Relaxed structures from a DFT study of Cl substituting for Si at the Σ11 (113)[1-10] symmetric tilt grain boundary in fluorite CoSi2

They can include metastable forms and reference structures, such as a clean host or a free molecule. Learned potentials proposed many of the starting structures, and made any amorphous part.

A slab (60 Co and 120 Si atoms, net moment 0.5 μB), relaxed in r2SCAN with the first 26 atoms held:
180
Lattice="9.3966 6.233 0 -5.638 6.233 0 0 0 36.9" pbc="T T F"
Si 1.898 6.158 16.86
Si 3.777 12.391 16.86
Si -1.894 6.297 16.988
Si 5.623 6.297 16.988
Co -0.006 2.196 17.152
Co 1.874 8.429 17.152
Si -3.769 4.502 17.34
Si 3.748 4.502 17.34
Si -0.004 4.662 17.339
Si 1.875 10.895 17.339
Co -3.834 6.801 18.39
Co 3.683 6.801 18.39
Co 0.057 6.857 18.439
Co 7.574 6.857 18.439
Si -1.757 2.994 18.504
Si 1.75 2.966 18.503
Si 0.123 9.226 18.504
Si 3.63 9.199 18.503
Si -3.775 4.689 19.567
Si 3.742 4.689 19.567
Si 0.009 4.753 19.599
Si 1.889 10.986 19.599
Si -1.894 6.41 19.857
Si 5.624 6.41 19.857
Si 0.006 0.122 19.954
Si 1.886 6.355 19.954
Si 5.714 7.239 5.995
Si 0.08 3.306 6.48
Co 7.426 5.821 6.814
Co 0.026 5.54 6.864
Si 3.781 7.868 7.244
Si 7.639 8.059 7.208
Si 1.753 1.682 7.277
Si -0.015 7.771 7.324
Si 3.745 12.447 7.942
Si -1.83 6.129 7.99
Si 1.879 6.108 7.992
Si 5.567 6.058 8.062
Co -1.937 8.377 8.322
Co 1.915 8.393 8.272
Co 5.666 8.406 8.317
Co -0.022 2.235 8.59
Si -3.767 4.397 8.739
Si 3.734 4.393 8.719
Si 1.882 10.662 8.668
Si 0.006 4.461 8.819
Si 0.002 8.957 9.543
Si 1.894 2.748 9.65
Si 3.781 8.978 9.568
Si -1.933 2.737 9.66
Co 3.765 11.237 9.918
Co -1.924 5.019 9.957
Co 1.908 5.026 9.985
Co 5.617 4.969 9.964
Si 1.887 7.3 10.331
Si -0.014 1.007 10.449
Si -1.884 7.289 10.364
Si 5.637 7.274 10.358
Si -0.007 5.589 11.135
Si 7.506 5.555 11.114
Si -3.781 5.57 11.169
Si 3.768 5.568 11.182
Co 1.896 1.59 11.625
Co 0.005 7.836 11.566
Co 3.754 7.84 11.573
Co 7.485 7.804 11.633
Si 3.76 10.117 11.945
Si -1.9 3.868 11.98
Si 1.897 3.875 11.986
Si 5.629 3.872 11.972
Si -0.011 2.159 12.802
Si -1.864 8.395 12.814
Si 1.877 8.396 12.786
Si 5.617 8.392 12.819
Co -0.005 4.467 13.119
Co 1.88 10.701 13.123
Co -3.769 4.449 13.176
Co 3.761 4.452 13.189
Si -3.765 6.711 13.624
Si 0.008 6.724 13.59
Si 3.748 6.722 13.593
Si 7.517 6.711 13.631
Si -1.878 5.027 14.345
Si 1.868 5.03 14.343
Si 5.646 5.028 14.347
Si 3.747 11.26 14.344
Co -0.003 1.046 14.882
Co -1.874 7.261 14.877
Co 1.876 7.28 14.873
Co 5.63 7.263 14.883
Si 3.763 3.311 15.138
Si -0.011 3.355 15.063
Si 5.637 9.547 15.133
Si 1.872 9.586 15.06
Si 1.95 1.594 16.057
Si -0.078 7.849 16.069
Si 3.822 7.827 16.056
Si 7.433 7.851 16.073
Co -1.856 3.929 16.398
Co 1.845 3.878 16.382
Co 5.661 3.929 16.4
Co 3.724 10.112 16.385
Co 1.869 4.016 20.518
Co -1.876 4.078 20.499
Co 5.641 4.078 20.499
Co 3.748 10.249 20.518
Si 1.879 1.738 20.76
Si -0.006 8 20.757
Si 3.758 7.971 20.76
Si 7.511 8 20.758
Si -0.013 3.453 21.746
Si 3.764 3.459 21.745
Si 1.866 9.687 21.746
Si 5.643 9.693 21.745
Co -0.003 1.18 21.95
Co -1.881 7.415 21.931
Co 1.876 7.413 21.95
Co 5.636 7.415 21.93
Si -1.887 5.171 22.521
Si 1.877 5.164 22.509
Si 5.63 5.171 22.52
Si 3.756 11.397 22.509
Si -3.758 6.849 23.203
Si 3.76 6.849 23.203
Si -0.007 6.862 23.22
Si 7.511 6.862 23.221
Co -3.765 4.594 23.724
Co -0.001 4.602 23.704
Co 3.753 4.593 23.724
Co 1.878 10.835 23.704
Si -0.01 2.302 24.013
Si -1.891 8.521 24.03
Si 1.87 8.535 24.013
Si 5.626 8.521 24.03
Si -1.874 4.028 24.89
Si 1.869 4.009 24.887
Si 5.643 4.027 24.89
Si 3.748 10.242 24.887
Co 1.843 1.705 25.225
Co 3.723 7.938 25.224
Co 0.012 7.976 25.238
Co 7.529 7.976 25.238
Si -3.77 5.705 25.711
Si 0.033 5.728 25.676
Si 3.747 5.705 25.711
Si 7.55 5.729 25.675
Si -1.886 7.408 26.418
Si 5.631 7.408 26.418
Si -0.024 1.167 26.505
Si 1.856 7.4 26.505
Co 1.842 5.126 26.946
Co -1.815 5.177 26.904
Co 5.703 5.177 26.904
Co 3.721 11.359 26.947
Si 1.808 2.824 27.176
Si -1.876 2.875 27.232
Si 0.004 9.108 27.232
Si 3.688 9.057 27.176
Si -3.681 4.613 28.012
Si 3.836 4.613 28.012
Si -0.068 4.551 28.167
Si 1.812 10.784 28.167
Co -1.944 8.599 28.337
Co 5.573 8.599 28.337
Co -0.043 2.299 28.575
Co 1.837 8.532 28.575
Si 0.01 0.061 28.933
Si -1.861 6.331 28.938
Si 1.89 6.294 28.933
Si 5.656 6.331 28.938
Co 1.913 3.967 29.229
Co 3.792 10.201 29.23
Si 1.911 1.695 29.65
Si 3.79 7.928 29.65
Si -0.124 8.047 29.569
Si 7.393 8.046 29.569
Co -3.761 5.688 29.964
Co 3.756 5.688 29.964
Si 3.923 3.505 30.415
Si 5.802 9.738 30.415

A slab (1 Cl, 60 Co and 119 Si atoms), relaxed in r2SCAN with the first 26 atoms held:
180
Lattice="9.3966 6.233 0 -5.638 6.233 0 0 0 36.9" pbc="T T F"
Si 1.898 6.158 16.86
Si 3.777 12.391 16.86
Si -1.894 6.297 16.988
Si 5.623 6.297 16.988
Co -0.006 2.196 17.152
Co 1.874 8.429 17.152
Si -3.769 4.502 17.34
Si 3.748 4.502 17.34
Si -0.004 4.662 17.339
Si 1.875 10.895 17.339
Co -3.834 6.801 18.39
Co 3.683 6.801 18.39
Co 0.057 6.857 18.439
Co 7.574 6.857 18.439
Si -1.757 2.994 18.504
Si 1.75 2.966 18.503
Si 0.123 9.226 18.504
Si 3.63 9.199 18.503
Si -3.775 4.689 19.567
Si 3.742 4.689 19.567
Si 0.009 4.753 19.599
Si 1.889 10.986 19.599
Si -1.894 6.41 19.857
Si 5.624 6.41 19.857
Si 0.006 0.122 19.954
Si 1.886 6.355 19.954
Cl 5.675 5.259 5.791
Si -0.013 3.226 6.505
Co 7.607 5.671 6.834
Co 0.016 5.488 6.87
Si 1.746 1.688 7.296
Si 0.011 7.724 7.335
Si 7.632 7.882 7.287
Si 3.751 7.87 7.363
Si 5.702 6.156 7.94
Si -1.821 6.109 7.992
Si 1.91 6.094 7.969
Si -5.574 6.174 7.996
Co -1.928 8.355 8.3
Co 1.886 8.403 8.336
Co 5.647 8.368 8.298
Co -0.005 2.194 8.639
Si -3.78 4.379 8.735
Si 3.708 4.382 8.707
Si 1.928 10.656 8.727
Si 0.007 4.424 8.82
Si -0.025 8.957 9.539
Si -1.942 2.723 9.637
Si 3.771 8.963 9.609
Si 1.924 2.74 9.657
Co 5.605 4.998 9.841
Co -1.928 4.999 9.948
Co 1.896 5.011 9.997
Co 3.786 11.208 9.984
Si 1.875 7.281 10.35
Si -1.888 7.275 10.357
Si 5.628 7.273 10.367
Si -0.006 0.972 10.485
Si -0.02 5.589 11.133
Si 3.778 5.567 11.145
Si 7.486 5.551 11.095
Si -3.758 5.565 11.193
Co 1.904 1.584 11.637
Co -0.006 7.843 11.565
Co 3.754 7.82 11.597
Co 7.479 7.8 11.624
Si 5.628 3.889 11.927
Si -1.898 3.862 11.981
Si 1.889 3.865 11.993
Si 3.762 10.095 11.982
Si -0.012 2.158 12.804
Si -1.861 8.398 12.819
Si 1.868 8.394 12.788
Si 5.619 8.387 12.829
Co -0.009 4.469 13.12
Co 1.866 10.705 13.109
Co -3.763 4.441 13.189
Co 3.767 4.457 13.165
Si -3.765 6.705 13.633
Si 0.005 6.726 13.59
Si 3.745 6.718 13.609
Si 7.515 6.711 13.631
Si 1.87 5.031 14.336
Si 5.641 5.027 14.343
Si 3.741 11.257 14.342
Si -1.876 5.029 14.351
Co -0.006 1.046 14.882
Co -1.874 7.266 14.879
Co 1.873 7.282 14.875
Co 5.632 7.259 14.887
Si 3.765 3.318 15.129
Si -0.01 3.356 15.063
Si 5.639 9.541 15.142
Si 1.868 9.589 15.055
Si 1.95 1.595 16.059
Si -0.079 7.849 16.074
Si 3.821 7.827 16.057
Si 7.433 7.849 16.077
Co -1.856 3.928 16.4
Co 1.847 3.88 16.377
Co 5.661 3.929 16.398
Co 3.723 10.112 16.383
Co 1.869 4.016 20.517
Co -1.876 4.078 20.499
Co 5.641 4.078 20.499
Co 3.748 10.249 20.518
Si 1.878 1.738 20.76
Si -0.006 7.999 20.758
Si 3.758 7.971 20.759
Si 7.511 7.999 20.758
Si -0.013 3.453 21.745
Si 3.764 3.459 21.744
Si 1.867 9.686 21.745
Si 5.643 9.693 21.745
Co -0.004 1.18 21.95
Co -1.882 7.415 21.93
Co 1.876 7.413 21.95
Co 5.636 7.415 21.93
Si -1.887 5.171 22.52
Si 1.877 5.164 22.509
Si 5.63 5.171 22.52
Si 3.756 11.397 22.509
Si -3.758 6.849 23.203
Si 3.76 6.849 23.203
Si -0.007 6.862 23.22
Si 7.511 6.862 23.221
Co -3.765 4.594 23.724
Co -0.001 4.602 23.703
Co 3.753 4.594 23.724
Co 1.878 10.835 23.703
Si -0.01 2.302 24.013
Si -1.891 8.521 24.03
Si 1.87 8.535 24.013
Si 5.626 8.522 24.03
Si -1.874 4.027 24.89
Si 1.869 4.01 24.886
Si 5.643 4.027 24.89
Si 3.748 10.243 24.886
Co 1.843 1.705 25.225
Co 3.723 7.938 25.225
Co 0.012 7.976 25.238
Co 7.529 7.976 25.238
Si -3.77 5.705 25.712
Si 0.033 5.728 25.675
Si 3.747 5.705 25.711
Si 7.55 5.728 25.675
Si -1.886 7.407 26.418
Si 5.631 7.407 26.418
Si -0.024 1.166 26.505
Si 1.855 7.399 26.504
Co 1.842 5.125 26.945
Co -1.815 5.176 26.904
Co 5.702 5.176 26.904
Co 3.721 11.358 26.945
Si 1.808 2.824 27.177
Si -1.876 2.875 27.232
Si 0.004 9.108 27.232
Si 3.687 9.057 27.177
Si -3.681 4.613 28.015
Si 3.836 4.613 28.015
Si -0.067 4.55 28.167
Si 1.812 10.783 28.167
Co -1.944 8.598 28.337
Co 5.573 8.598 28.337
Co -0.043 2.297 28.575
Co 1.836 8.53 28.575
Si 0.012 0.059 28.933
Si -1.862 6.331 28.939
Si 1.891 6.292 28.933
Si 5.655 6.331 28.939
Co 1.913 3.968 29.231
Co 3.792 10.201 29.231
Si -0.124 8.045 29.567
Si 7.394 8.045 29.568
Si 1.912 1.696 29.654
Si 3.791 7.929 29.655
Co -3.76 5.688 29.97
Co 3.757 5.688 29.97
Si 3.923 3.503 30.416
Si 5.802 9.736 30.416

A slab (1 Cl, 60 Co and 119 Si atoms), relaxed in r2SCAN with the first 26 atoms held:
180
Lattice="9.3966 6.233 0 -5.638 6.233 0 0 0 36.9" pbc="T T F"
Si 1.898 6.158 16.86
Si 3.777 12.391 16.86
Si -1.894 6.297 16.988
Si 5.623 6.297 16.988
Co -0.006 2.196 17.152
Co 1.874 8.429 17.152
Si -3.769 4.502 17.34
Si 3.748 4.502 17.34
Si -0.004 4.662 17.339
Si 1.875 10.895 17.339
Co -3.834 6.801 18.39
Co 3.683 6.801 18.39
Co 0.057 6.857 18.439
Co 7.574 6.857 18.439
Si -1.757 2.994 18.504
Si 1.75 2.966 18.503
Si 0.123 9.226 18.504
Si 3.63 9.199 18.503
Si -3.775 4.689 19.567
Si 3.742 4.689 19.567
Si 0.009 4.753 19.599
Si 1.889 10.986 19.599
Si -1.894 6.41 19.857
Si 5.624 6.41 19.857
Si 0.006 0.122 19.954
Si 1.886 6.355 19.954
Cl 6.698 5.191 4.934
Si -0.019 3.244 6.492
Co 7.506 5.704 6.779
Co 0.003 5.502 6.856
Si 1.747 1.696 7.288
Si 0.006 7.739 7.328
Si 7.602 7.914 7.273
Si 3.768 7.797 7.38
Si -1.831 6.123 7.987
Si 1.879 6.097 7.971
Si 5.733 6.187 8.024
Si 3.731 12.428 8.051
Co -1.929 8.372 8.294
Co 1.893 8.38 8.341
Co 5.649 8.405 8.316
Co -0.013 2.189 8.609
Si -3.782 4.401 8.724
Si 3.735 4.395 8.69
Si 1.921 10.65 8.695
Si -0.002 4.426 8.806
Si -0.017 8.953 9.544
Si -1.933 2.736 9.647
Si 1.915 2.736 9.648
Si 3.767 8.964 9.607
Co -1.928 5.012 9.945
Co 5.622 4.983 9.884
Co 1.902 5.004 9.975
Co 3.779 11.207 9.976
Si -1.888 7.285 10.353
Si 1.879 7.273 10.357
Si 5.634 7.273 10.369
Si -0.007 0.983 10.479
Si -0.013 5.586 11.125
Si 3.775 5.564 11.143
Si 7.497 5.552 11.109
Si -3.765 5.565 11.187
Co 1.901 1.586 11.631
Co -0.004 7.836 11.567
Co 3.757 7.816 11.595
Co 7.483 7.806 11.627
Si 5.631 3.877 11.944
Si -1.9 3.866 11.977
Si 1.891 3.867 11.983
Si 3.762 10.093 11.98
Si -0.01 2.16 12.806
Si -1.863 8.396 12.816
Si 1.871 8.391 12.789
Si 5.62 8.388 12.83
Co -0.007 4.469 13.112
Co 1.871 10.7 13.118
Co -3.764 4.444 13.187
Co 3.765 4.456 13.165
Si -3.764 6.708 13.629
Si 0.005 6.724 13.592
Si 3.747 6.716 13.609
Si 7.516 6.711 13.63
Si -1.875 5.029 14.348
Si 1.87 5.029 14.335
Si 5.642 5.026 14.343
Si 3.743 11.258 14.345
Co -0.004 1.046 14.881
Co -1.874 7.266 14.879
Co 1.873 7.28 14.875
Co 5.631 7.26 14.888
Si 3.764 3.317 15.129
Si -0.01 3.357 15.061
Si 5.639 9.543 15.14
Si 1.869 9.587 15.059
Si 1.95 1.595 16.058
Si -0.079 7.849 16.074
Si 3.821 7.827 16.057
Si 7.434 7.849 16.075
Co -1.856 3.929 16.398
Co 1.846 3.88 16.377
Co 5.66 3.929 16.398
Co 3.724 10.112 16.384
Co 1.869 4.016 20.518
Co -1.876 4.078 20.499
Co 5.641 4.078 20.499
Co 3.748 10.249 20.518
Si 1.878 1.738 20.76
Si -0.006 7.999 20.758
Si 3.758 7.971 20.759
Si 7.511 8 20.758
Si -0.013 3.453 21.745
Si 3.764 3.459 21.744
Si 1.867 9.686 21.745
Si 5.643 9.692 21.745
Co -0.004 1.18 21.95
Co -1.882 7.415 21.93
Co 1.876 7.413 21.95
Co 5.636 7.415 21.93
Si -1.887 5.171 22.52
Si 1.877 5.164 22.51
Si 5.63 5.171 22.52
Si 3.756 11.397 22.509
Si -3.758 6.849 23.203
Si 3.76 6.849 23.203
Si -0.007 6.862 23.22
Si 7.511 6.861 23.221
Co -3.765 4.594 23.724
Co -0.001 4.602 23.703
Co 3.753 4.594 23.724
Co 1.878 10.835 23.704
Si -0.01 2.302 24.013
Si -1.891 8.521 24.03
Si 1.87 8.535 24.013
Si 5.626 8.521 24.03
Si -1.874 4.027 24.89
Si 1.869 4.009 24.886
Si 5.643 4.027 24.89
Si 3.748 10.242 24.886
Co 1.844 1.705 25.225
Co 3.723 7.938 25.225
Co 0.012 7.976 25.238
Co 7.529 7.976 25.238
Si -3.77 5.705 25.712
Si 0.033 5.728 25.675
Si 3.747 5.705 25.711
Si 7.55 5.728 25.675
Si -1.886 7.407 26.418
Si 5.631 7.407 26.418
Si -0.024 1.166 26.505
Si 1.855 7.399 26.505
Co 1.842 5.125 26.945
Co -1.815 5.176 26.904
Co 5.702 5.176 26.904
Co 3.721 11.358 26.945
Si 1.808 2.824 27.177
Si -1.875 2.874 27.232
Si 0.004 9.108 27.232
Si 3.687 9.057 27.177
Si -3.681 4.613 28.015
Si 3.836 4.613 28.015
Si -0.067 4.549 28.167
Si 1.812 10.782 28.167
Co -1.944 8.598 28.337
Co 5.573 8.598 28.337
Co -0.043 2.297 28.575
Co 1.837 8.53 28.575
Si 0.012 0.059 28.933
Si -1.862 6.331 28.939
Si 1.891 6.292 28.933
Si 5.655 6.331 28.939
Co 1.913 3.968 29.231
Co 3.792 10.201 29.231
Si -0.123 8.045 29.567
Si 7.394 8.045 29.567
Si 1.912 1.695 29.654
Si 3.791 7.928 29.655
Co -3.76 5.687 29.969
Co 3.757 5.687 29.969
Si 3.923 3.503 30.416
Si 5.802 9.736 30.416
